Relaxed structures: I41/amd Sn(100) on P63/mmc Ru2B3(10-10)

4 cells of Sn(100) on 2 of Ru2B3(10-10), with [010] along [1-210]; the film is strained by +0.1% and −0.4% in the plane and −0.1% along its normal. The learned potential PET-MAD placed the film on the substrate, for up to three pairs of terminations. DFT then relaxed up to 6 Å on each side of the interface, with the rest of the substrate held and the rest of the film rigid, and the same atoms of each slab alone.

The interface (B60Ru40Sn32), relaxed in r2SCAN+rVV10:
132
Lattice="5.814 0 0 0 12.7603 0 0 0 35.84" pbc="T T F"
Ru 0 1.749 7.119
Ru 2.907 1.749 7.119
Ru 0 4.63 7.116
Ru 2.907 4.63 7.116
B 0 6.754 7.087
B 2.907 6.754 7.087
B 0.003 9.571 7.107
B 2.91 9.571 7.107
B 0.002 12.387 7.089
B 2.909 12.387 7.089
B 1.455 0.349 7.731
B 4.362 0.349 7.731
B 1.455 3.19 7.656
B 4.362 3.19 7.656
B 1.454 6.03 7.731
B 4.361 6.03 7.731
Ru 1.456 8.182 7.8
Ru 4.363 8.182 7.8
Ru 1.454 10.957 7.802
Ru 4.361 10.957 7.802
Ru 1.453 1.782 9.494
Ru 4.36 1.782 9.494
Ru 1.453 4.598 9.494
Ru 4.36 4.598 9.494
B 1.453 6.778 9.476
B 4.36 6.778 9.476
B 1.454 9.569 9.508
B 4.361 9.569 9.508
B 1.454 12.365 9.477
B 4.361 12.365 9.477
B 0.001 0.384 10.315
B 2.908 0.384 10.315
B 0 3.191 10.32
B 2.907 3.191 10.32
B 0 5.998 10.315
B 2.907 5.998 10.315
Ru 0.001 8.17 10.339
Ru 2.908 8.17 10.339
Ru 0 10.968 10.34
Ru 2.907 10.968 10.34
Ru 0 1.786 11.995
Ru 2.907 1.786 11.995
Ru 0 4.594 11.995
Ru 2.907 4.594 11.995
B 0 6.772 11.995
B 2.907 6.772 11.995
B 0 9.57 11.995
B 2.907 9.57 11.995
B 0 12.368 11.995
B 2.907 12.368 11.995
B 1.454 0.392 12.834
B 4.361 0.392 12.834
B 1.454 3.19 12.834
B 4.361 3.19 12.834
B 1.454 5.988 12.834
B 4.361 5.988 12.834
Ru 1.454 8.166 12.834
Ru 4.361 8.166 12.834
Ru 1.454 10.974 12.834
Ru 4.361 10.974 12.834
Ru 1.449 1.788 14.498
Ru 4.365 1.788 14.498
Ru 1.45 4.593 14.499
Ru 4.365 4.593 14.499
B 1.449 6.773 14.514
B 4.365 6.773 14.514
B 1.442 9.57 14.52
B 4.372 9.57 14.52
B 1.448 12.367 14.512
B 4.366 12.367 14.512
B 2.907 0.393 15.333
B 0 3.193 15.341
B 2.907 3.191 15.309
B 2.907 5.989 15.338
Ru 2.907 8.168 15.332
Ru 2.907 10.973 15.33
B 0 0.392 15.366
B 0 5.989 15.368
Ru 0 8.164 15.359
Ru 0 10.977 15.359
Ru 2.907 1.799 16.99
Ru 2.907 4.575 16.994
B 2.908 6.761 17.021
B 2.907 9.573 17.039
B 2.907 12.378 17.013
Ru 0 1.805 17.06
Ru 0 4.577 17.061
B 0 6.748 17.081
B 0 9.572 17.097
B 0 12.393 17.082
B 1.469 0.425 17.806
B 4.345 0.425 17.806
B 1.469 5.955 17.81
B 4.345 5.955 17.812
B 1.455 3.188 17.898
B 4.36 3.188 17.898
Ru 1.462 8.127 17.867
Ru 4.353 8.128 17.866
Ru 1.466 11.02 17.872
Ru 4.349 11.02 17.872
Sn 2.908 3.187 19.841
Sn 2.907 9.558 19.815
Sn 2.907 0.094 19.896
Sn 0.001 1.629 19.897
Sn 0 4.759 19.913
Sn 2.907 6.281 19.907
Sn 0 7.95 20.208
Sn 0 11.032 20.219
Sn 2.908 9.402 22.818
Sn 2.908 2.944 22.946
Sn 2.908 12.518 22.931
Sn 2.908 6.173 22.983
Sn 0.001 2.266 23.059
Sn 0.001 5.397 23.08
Sn 0.001 8.662 23.094
Sn 0.001 11.912 23.078
Sn 2.909 0.54 25.974
Sn 0.006 1.256 25.973
Sn 2.909 3.73 25.974
Sn 0.006 4.446 25.973
Sn 2.909 6.92 25.974
Sn 0.006 7.636 25.973
Sn 2.909 10.11 25.974
Sn 0.006 10.826 25.973
Sn 5.809 2.093 28.847
Sn 5.809 5.283 28.847
Sn 5.809 8.473 28.847
Sn 5.809 11.663 28.847
Sn 2.902 2.908 28.854
Sn 2.902 6.098 28.854
Sn 2.902 9.288 28.854
Sn 2.902 12.478 28.854

The strained slab of I41/amd Sn(100) alone (Sn32), relaxed in r2SCAN+rVV10:
32
Lattice="5.814 0 0 0 12.7603 0 0 0 22.4" pbc="T T F"
Sn 0.009 1.323 6.765
Sn 0.005 4.511 6.769
Sn 0.004 7.703 6.77
Sn 0.007 10.893 6.768
Sn 2.916 1.218 7.101
Sn 2.912 4.408 7.101
Sn 2.911 7.598 7.101
Sn 2.914 10.789 7.101
Sn 0.007 2.345 9.615
Sn 0.004 5.536 9.618
Sn 0.004 8.726 9.618
Sn 0.007 11.916 9.617
Sn 2.914 2.882 9.787
Sn 2.911 6.072 9.786
Sn 2.912 9.262 9.787
Sn 2.914 12.452 9.788
Sn 2.914 0.723 12.666
Sn 0.011 1.439 12.665
Sn 2.914 3.913 12.666
Sn 0.011 4.629 12.665
Sn 2.914 7.103 12.666
Sn 0.011 7.819 12.665
Sn 2.914 10.293 12.666
Sn 0.011 11.009 12.665
Sn 0 2.276 15.539
Sn 2.907 3.091 15.546
Sn 0 5.466 15.539
Sn 2.907 6.281 15.546
Sn 0 8.656 15.539
Sn 2.907 9.471 15.546
Sn 0 11.846 15.539
Sn 2.907 12.661 15.546
